Relaxed point defects in FeRh5Ga4 (P4/mmm)

Each is one defect in a periodic cell, named by the atoms that it adds and removes. Nearby atoms may have rearranged, and its site needn't be the most stable one. Unless it was free, the lattice is the bulk crystal's, which may come from another functional.

One Fe vacancy (Fe15Ga64Rh80, net moment 3.7 μB), relaxed in r2SCAN:
159
Lattice="5.9996 5.9996 0 5.9996 -5.9996 0 0 0 -29.9676" pbc="T T T"
Rh 4.51 -4.509 -28.476
Rh 1.49 -1.489 -28.476
Rh 4.502 -1.497 -28.482
Rh 7.497 -1.497 -28.482
Rh 1.49 1.491 -28.476
Rh 4.502 1.499 -28.482
Rh 7.497 1.499 -28.482
Rh 4.51 4.51 -28.476
Ga 3 -2.999 -27.037
Ga 6 -3 -27.026
Ga 0 0.001 -26.996
Ga 2.999 0.001 -27.026
Ga 6 0.001 -27.02
Ga 9 0.001 -27.026
Ga 3 3 -27.037
Ga 6 3.001 -27.026
Rh 4.498 -4.497 -25.483
Rh 1.501 -1.501 -25.483
Rh 4.499 -1.5 -25.486
Rh 7.5 -1.5 -25.486
Rh 1.501 1.502 -25.483
Rh 4.499 1.502 -25.486
Rh 7.5 1.502 -25.486
Rh 4.498 4.499 -25.483
Ga 3 -2.999 -23.997
Ga 6 -2.998 -23.998
Ga 0 0.001 -23.995
Ga 3.001 0.001 -23.998
Ga 6 0.001 -24
Ga 8.998 0.001 -23.998
Ga 3 3 -23.997
Ga 6 2.999 -23.998
Rh 4.5 -4.499 -22.489
Rh 1.5 -1.499 -22.489
Rh 4.5 -1.499 -22.488
Rh 7.499 -1.499 -22.488
Rh 1.5 1.5 -22.489
Rh 4.5 1.5 -22.488
Rh 7.499 1.5 -22.488
Rh 4.5 4.5 -22.489
Ga 3 -2.999 -20.98
Ga 6 -2.999 -20.979
Ga 0 0.001 -20.979
Ga 3 0.001 -20.979
Ga 6 0.001 -20.979
Ga 8.999 0.001 -20.979
Ga 3 3 -20.98
Ga 6 3 -20.979
Rh 4.5 -4.499 -19.493
Rh 1.5 -1.499 -19.493
Rh 4.5 -1.499 -19.493
Rh 7.499 -1.499 -19.493
Rh 1.5 1.5 -19.493
Rh 4.5 1.501 -19.493
Rh 7.499 1.501 -19.493
Rh 4.5 4.5 -19.493
Ga 3 -2.999 -17.953
Ga 6 -2.999 -17.953
Ga 0 0.001 -17.953
Ga 3 0.001 -17.953
Ga 6 0.001 -17.953
Ga 8.999 0.001 -17.953
Ga 3 3 -17.953
Ga 6 3 -17.953
Rh 4.5 -4.499 -16.496
Rh 1.5 -1.499 -16.496
Rh 4.5 -1.499 -16.496
Rh 7.499 -1.499 -16.496
Rh 1.5 1.5 -16.496
Rh 4.5 1.501 -16.496
Rh 7.499 1.501 -16.496
Rh 4.5 4.5 -16.496
Fe 3 -2.999 -14.982
Fe 6 -2.999 -14.982
Fe 0 0.001 -14.982
Fe 3 0.001 -14.982
Fe 6 0.001 -14.982
Fe 8.999 0.001 -14.982
Fe 3 3 -14.982
Fe 6 3 -14.982
Rh 4.5 -4.499 -13.468
Rh 1.5 -1.499 -13.468
Rh 4.5 -1.499 -13.468
Rh 7.499 -1.499 -13.468
Rh 1.5 1.5 -13.468
Rh 4.5 1.5 -13.468
Rh 7.499 1.5 -13.468
Rh 4.5 4.5 -13.468
Ga 3 -2.999 -12.01
Ga 6 -2.999 -12.011
Ga 0 0.001 -12.009
Ga 3 0.001 -12.011
Ga 6 0.001 -12.01
Ga 8.999 0.001 -12.011
Ga 3 3 -12.01
Ga 6 3 -12.011
Rh 4.499 -4.499 -10.474
Rh 1.5 -1.499 -10.474
Rh 4.499 -1.499 -10.471
Rh 7.5 -1.499 -10.471
Rh 1.5 1.501 -10.474
Rh 4.499 1.501 -10.471
Rh 7.5 1.501 -10.471
Rh 4.499 4.5 -10.474
Ga 3 -2.999 -8.98
Ga 6 -3.001 -8.984
Ga 0 0.001 -8.975
Ga 2.998 0.001 -8.984
Ga 6 0.001 -8.983
Ga 9.001 0.001 -8.984
Ga 3 3 -8.98
Ga 6 3.002 -8.984
Rh 4.504 -4.503 -7.487
Rh 1.496 -1.495 -7.487
Rh 4.498 -1.501 -7.481
Rh 7.501 -1.501 -7.481
Rh 1.496 1.496 -7.487
Rh 4.498 1.502 -7.481
Rh 7.501 1.502 -7.481
Rh 4.504 4.504 -7.487
Ga 3 -2.999 -5.958
Ga 6 -3.002 -5.965
Ga 2.996 0.001 -5.965
Ga 6 0.001 -5.973
Ga 9.003 0.001 -5.965
Ga 3 3 -5.958
Ga 6 3.004 -5.965
Ga 0 0.001 -5.873
Rh 4.476 -4.476 -4.514
Rh 1.523 -1.523 -4.514
Rh 4.51 -1.489 -4.49
Rh 7.489 -1.489 -4.49
Rh 1.523 1.524 -4.514
Rh 4.51 1.49 -4.49
Rh 7.489 1.49 -4.49
Rh 4.476 4.477 -4.514
Ga 6 -3.09 -2.972
Ga 3 -2.999 -2.967
Ga 2.909 0.001 -2.972
Ga 6 0.001 -2.975
Ga 9.09 0.001 -2.972
Ga 3 3 -2.967
Ga 6 3.091 -2.972
Rh 4.485 -4.485 -1.494
Rh 1.514 -1.514 -1.494
Rh 4.507 -1.492 -1.525
Rh 7.492 -1.492 -1.525
Rh 1.514 1.515 -1.494
Rh 4.507 1.493 -1.525
Rh 7.492 1.493 -1.525
Rh 4.485 4.486 -1.494
Ga 0 0.001 -0.106
Fe 3 -2.999 -0.029
Fe 6 -2.996 -0.03
Fe 3.003 0.001 -0.03
Fe 6 0.001 -0.027
Fe 8.996 0.001 -0.03
Fe 3 3 -0.029
Fe 6 2.997 -0.03

One Rh vacancy (Fe16Ga64Rh79), relaxed in r2SCAN:
159
Lattice="5.9996 5.9996 0 5.9996 -5.9996 0 0 0 -29.9676" pbc="T T T"
Fe 5.997 -2.997 -29.954
Fe 3.002 -0.003 -29.954
Fe 6.001 0.002 -29.951
Fe 8.998 0.002 -29.951
Fe 3.002 3.002 -29.954
Fe 6.001 2.998 -29.951
Fe 8.998 2.998 -29.951
Fe 5.997 5.997 -29.954
Rh 1.5 1.5 -28.478
Rh 4.5 -1.5 -28.444
Rh 7.499 -1.498 -28.44
Rh 4.502 1.5 -28.44
Rh 7.499 1.5 -28.439
Rh 10.497 1.5 -28.44
Rh 4.5 4.5 -28.444
Rh 7.499 4.497 -28.44
Ga 3.005 -2.995 -26.972
Ga 5.999 -2.999 -26.979
Ga 3.001 -0.001 -26.979
Ga 5.995 -0.005 -26.972
Ga 9.004 -0.005 -26.972
Ga 3.001 3.001 -26.979
Ga 5.995 3.005 -26.972
Ga 5.999 5.999 -26.979
Rh 1.5 1.5 -25.503
Rh 7.499 1.5 -25.467
Rh 4.506 -4.5 -25.445
Rh 1.5 -1.493 -25.445
Rh 4.5 -1.5 -25.442
Rh 7.499 -1.507 -25.445
Rh 4.493 1.5 -25.445
Rh 4.5 4.5 -25.442
Ga 3.002 -2.997 -23.969
Ga 5.997 -0.003 -23.969
Ga 9.002 -0.003 -23.969
Ga 5.997 3.002 -23.969
Ga 6.068 -3.068 -23.903
Ga 0.069 0.069 -23.903
Ga 2.931 0.069 -23.903
Ga 2.931 2.931 -23.903
Rh 4.5 -1.5 -22.476
Rh 7.499 -1.477 -22.476
Rh 4.522 1.5 -22.476
Rh 7.499 1.5 -22.476
Rh 10.477 1.5 -22.476
Rh 4.5 4.5 -22.476
Rh 7.499 4.477 -22.476
Ga 6.068 -3.068 -21.048
Ga 3.002 -2.997 -20.983
Ga 5.997 -0.003 -20.983
Ga 9.002 -0.003 -20.983
Ga 0.068 0.068 -21.048
Ga 2.932 0.068 -21.048
Ga 2.932 2.932 -21.048
Ga 5.997 3.002 -20.983
Rh 4.506 -4.5 -19.506
Rh 1.5 -1.493 -19.506
Rh 4.5 -1.5 -19.509
Rh 7.499 -1.507 -19.506
Rh 4.493 1.5 -19.506
Rh 7.499 1.5 -19.485
Rh 4.5 4.5 -19.509
Rh 1.5 1.5 -19.448
Ga 3.005 -2.995 -17.979
Ga 5.999 -2.999 -17.972
Ga 3.001 -0.001 -17.972
Ga 5.995 -0.005 -17.979
Ga 9.004 -0.005 -17.979
Ga 3.001 3.001 -17.972
Ga 5.995 3.005 -17.979
Ga 5.999 5.999 -17.972
Rh 4.5 -1.5 -16.507
Rh 7.499 -1.498 -16.512
Rh 1.5 1.5 -16.473
Rh 4.502 1.5 -16.512
Rh 7.499 1.5 -16.513
Rh 10.497 1.5 -16.512
Rh 4.5 4.5 -16.507
Rh 7.499 4.497 -16.512
Fe 5.997 -2.997 -14.998
Fe 3.002 -0.003 -14.998
Fe 6.001 0.002 -15
Fe 8.998 0.002 -15
Fe 3.002 3.002 -14.998
Fe 6.001 2.998 -15
Fe 8.998 2.998 -15
Fe 5.997 5.997 -14.998
Rh 4.5 -4.5 -13.484
Rh 1.5 -1.5 -13.484
Rh 4.5 -1.5 -13.482
Rh 7.499 -1.5 -13.484
Rh 1.5 1.5 -13.48
Rh 4.5 1.5 -13.484
Rh 7.499 1.5 -13.484
Rh 4.5 4.5 -13.482
Ga 3 -3 -12.027
Ga 6.001 -3.001 -12.026
Ga 0.001 0.001 -12.026
Ga 2.999 0.001 -12.026
Ga 5.999 0 -12.027
Ga 8.999 0 -12.027
Ga 2.999 2.999 -12.026
Ga 5.999 3 -12.027
Rh 4.499 -4.5 -10.486
Rh 1.5 -1.5 -10.486
Rh 4.5 -1.5 -10.488
Rh 7.499 -1.5 -10.486
Rh 1.5 1.5 -10.483
Rh 4.5 1.5 -10.486
Rh 7.499 1.5 -10.488
Rh 4.5 4.5 -10.488
Ga 3 -3 -9.001
Ga 5.999 -3 -9.001
Ga 0 0 -9.001
Ga 3 0 -9.001
Ga 6 0 -9.001
Ga 8.999 0 -9.001
Ga 3 3 -9.001
Ga 6 3 -9.001
Rh 4.5 -4.5 -7.492
Rh 1.5 -1.5 -7.492
Rh 4.5 -1.5 -7.492
Rh 7.499 -1.5 -7.492
Rh 1.5 1.5 -7.492
Rh 4.5 1.5 -7.492
Rh 7.499 1.5 -7.492
Rh 4.5 4.5 -7.492
Ga 3 -3 -5.983
Ga 5.999 -3 -5.983
Ga 0 0 -5.983
Ga 3 0 -5.983
Ga 6 0 -5.983
Ga 8.999 0 -5.983
Ga 3 3 -5.983
Ga 6 3 -5.983
Rh 4.499 -4.5 -4.498
Rh 1.5 -1.5 -4.498
Rh 4.5 -1.5 -4.496
Rh 7.499 -1.5 -4.498
Rh 1.5 1.5 -4.5
Rh 4.5 1.5 -4.498
Rh 7.499 1.5 -4.496
Rh 4.5 4.5 -4.496
Ga 3 -3 -2.957
Ga 6.001 -3.001 -2.958
Ga 0.001 0.001 -2.958
Ga 2.999 0.001 -2.958
Ga 5.999 0 -2.957
Ga 8.999 0 -2.957
Ga 2.999 2.999 -2.958
Ga 5.999 3 -2.957
Rh 4.5 -4.5 -1.5
Rh 1.5 -1.5 -1.5
Rh 4.5 -1.5 -1.502
Rh 7.499 -1.5 -1.5
Rh 1.5 1.5 -1.504
Rh 4.5 1.5 -1.5
Rh 7.499 1.5 -1.5
Rh 4.5 4.5 -1.502

One Ga vacancy (Fe16Ga63Rh80, net moment 0.2 μB), relaxed in r2SCAN:
159
Lattice="5.9996 5.9996 0 5.9996 -5.9996 0 0 0 -29.9676" pbc="T T T"
Fe 3 -3 -29.944
Fe 6 -3 -29.947
Fe 0 0 -29.944
Fe 3 0 -29.947
Fe 6 0 -29.948
Fe 8.999 0 -29.947
Fe 3 3 -29.944
Fe 6 3 -29.947
Rh 4.505 -4.505 -28.452
Rh 1.494 -1.494 -28.452
Rh 1.494 1.494 -28.452
Rh 4.505 4.505 -28.452
Rh 4.499 -1.501 -28.442
Rh 7.5 -1.501 -28.442
Rh 4.499 1.501 -28.442
Rh 7.5 1.501 -28.442
Ga 3 -3 -26.969
Ga 6 -3.001 -26.976
Ga 2.998 0 -26.976
Ga 6 0 -26.982
Ga 9.001 0 -26.976
Ga 3 3 -26.969
Ga 6 3.001 -26.976
Ga 0 0 -26.888
Rh 4.477 -4.477 -25.485
Rh 1.522 -1.522 -25.485
Rh 1.522 1.522 -25.485
Rh 4.477 4.477 -25.485
Rh 4.511 -1.489 -25.447
Rh 7.488 -1.489 -25.447
Rh 4.511 1.489 -25.447
Rh 7.488 1.489 -25.447
Ga 6 -3.097 -23.983
Ga 3 -3 -23.984
Ga 2.902 0 -23.983
Ga 6 0 -23.981
Ga 9.097 0 -23.983
Ga 3 3 -23.984
Ga 6 3.097 -23.983
Rh 4.476 -4.476 -22.46
Rh 1.524 -1.524 -22.46
Rh 4.511 -1.489 -22.491
Rh 7.489 -1.489 -22.491
Rh 1.524 1.524 -22.46
Rh 4.511 1.489 -22.491
Rh 7.489 1.489 -22.491
Rh 4.476 4.476 -22.46
Ga 0 0 -21.087
Ga 3 -3 -21.002
Ga 6 -3.003 -20.995
Ga 2.997 0 -20.995
Ga 6 0 -20.987
Ga 9.002 0 -20.995
Ga 3 3 -21.002
Ga 6 3.003 -20.995
Rh 4.504 -4.504 -19.494
Rh 1.496 -1.496 -19.494
Rh 4.498 -1.502 -19.503
Rh 7.501 -1.502 -19.503
Rh 1.496 1.496 -19.494
Rh 4.498 1.502 -19.503
Rh 7.501 1.502 -19.503
Rh 4.504 4.504 -19.494
Ga 3 -3 -17.972
Ga 6 -3.001 -17.969
Ga 0 0 -17.977
Ga 2.998 0 -17.969
Ga 6 0 -17.97
Ga 9.001 0 -17.969
Ga 3 3 -17.972
Ga 6 3.001 -17.969
Rh 4.5 -4.5 -16.506
Rh 1.5 -1.5 -16.506
Rh 4.5 -1.5 -16.51
Rh 7.499 -1.5 -16.51
Rh 1.5 1.5 -16.506
Rh 4.5 1.5 -16.51
Rh 7.499 1.5 -16.51
Rh 4.5 4.5 -16.506
Fe 3 -3 -14.997
Fe 6 -2.999 -14.996
Fe 0 0 -14.997
Fe 3 0 -14.996
Fe 6 0 -14.997
Fe 8.999 0 -14.996
Fe 3 3 -14.997
Fe 6 2.999 -14.996
Rh 4.5 -4.5 -13.481
Rh 1.5 -1.5 -13.481
Rh 4.5 -1.5 -13.481
Rh 7.5 -1.5 -13.481
Rh 1.5 1.5 -13.481
Rh 4.5 1.5 -13.481
Rh 7.5 1.5 -13.481
Rh 4.5 4.5 -13.481
Ga 3 -3 -12.024
Ga 6 -3 -12.024
Ga 0 0 -12.024
Ga 3 0 -12.024
Ga 6 0 -12.024
Ga 8.999 0 -12.024
Ga 3 3 -12.024
Ga 6 3 -12.024
Rh 4.5 -4.5 -10.484
Rh 1.5 -1.5 -10.484
Rh 4.5 -1.5 -10.484
Rh 7.499 -1.5 -10.484
Rh 1.5 1.5 -10.484
Rh 4.5 1.5 -10.484
Rh 7.499 1.5 -10.484
Rh 4.5 4.5 -10.484
Ga 3 -3 -8.998
Ga 6 -3 -8.998
Ga 0 0 -8.998
Ga 3 0 -8.998
Ga 6 0 -8.998
Ga 8.999 0 -8.998
Ga 3 3 -8.998
Ga 6 3 -8.998
Rh 4.5 -4.5 -7.489
Rh 1.5 -1.5 -7.489
Rh 4.5 -1.5 -7.489
Rh 7.499 -1.5 -7.489
Rh 1.5 1.5 -7.489
Rh 4.5 1.5 -7.489
Rh 7.499 1.5 -7.489
Rh 4.5 4.5 -7.489
Ga 3 -3 -5.98
Ga 6 -3 -5.98
Ga 0 0 -5.98
Ga 3 0 -5.98
Ga 6 0 -5.979
Ga 8.999 0 -5.98
Ga 3 3 -5.98
Ga 6 3 -5.98
Rh 4.5 -4.5 -4.494
Rh 1.5 -1.5 -4.494
Rh 4.5 -1.5 -4.494
Rh 7.499 -1.5 -4.494
Rh 1.5 1.5 -4.494
Rh 4.5 1.5 -4.494
Rh 7.499 1.5 -4.494
Rh 4.5 4.5 -4.494
Ga 3 -3 -2.953
Ga 6 -3 -2.954
Ga 0 0 -2.954
Ga 3 0 -2.954
Ga 6 0 -2.953
Ga 8.999 0 -2.954
Ga 3 3 -2.953
Ga 6 3 -2.954
Rh 4.5 -4.5 -1.498
Rh 1.5 -1.5 -1.498
Rh 4.499 -1.5 -1.497
Rh 7.5 -1.5 -1.497
Rh 1.5 1.5 -1.498
Rh 4.499 1.5 -1.497
Rh 7.5 1.5 -1.497
Rh 4.5 4.5 -1.498
